Relaxed crystal structures

AgZn3GaS5 (C2221), relaxed in r2SCAN:
{"group": "C222_1", "cell": {"a": 5.571, "b": 26.747, "c": 5.452}, "sites": [["Ag", "4b", 0, 0.9484, 0.25], ["Ga", "4b", 0, 0.5515, 0.25], ["Zn", "4b", 0, 0.153, 0.25], ["Zn", "4b", 0, 0.349, 0.25], ["Zn", "4b", 0, 0.7478, 0.25], ["S", "4a", 0.2825, 0, 0], ["S", "8c", 0.2631, 0.1035, 0.4798], ["S", "8c", 0.2459, 0.201, -0.0075]]}
